Relaxed crystal structures

BiScO4 (P2/c), relaxed in HSE06+D3:
{"group": "P2/c", "cell": {"a": 4.851, "b": 5.734, "c": 5.264, "beta": 91.34}, "sites": [["Bi", "2e", 0, 0.1753, 0.25], ["Sc", "2f", 0.5, 0.6658, 0.25], ["O", "4g", 0.2284, 0.1043, 0.9265], ["O", "4g", 0.2707, 0.3964, 0.4198]]}

NaBiGeTe3 (P3m1), relaxed in HSE06+D3:
{"group": "P3m1", "cell": {"a": 4.273, "c": 10.881}, "sites": [["Na", "1a", 0, 0, 0], ["Bi", "1b", "1/3", "2/3", 0.347], ["Ge", "1c", "2/3", "1/3", 0.6875], ["Te", "1a", 0, 0, 0.5171], ["Te", "1b", "1/3", "2/3", 0.8206], ["Te", "1c", "2/3", "1/3", 0.1766]]}
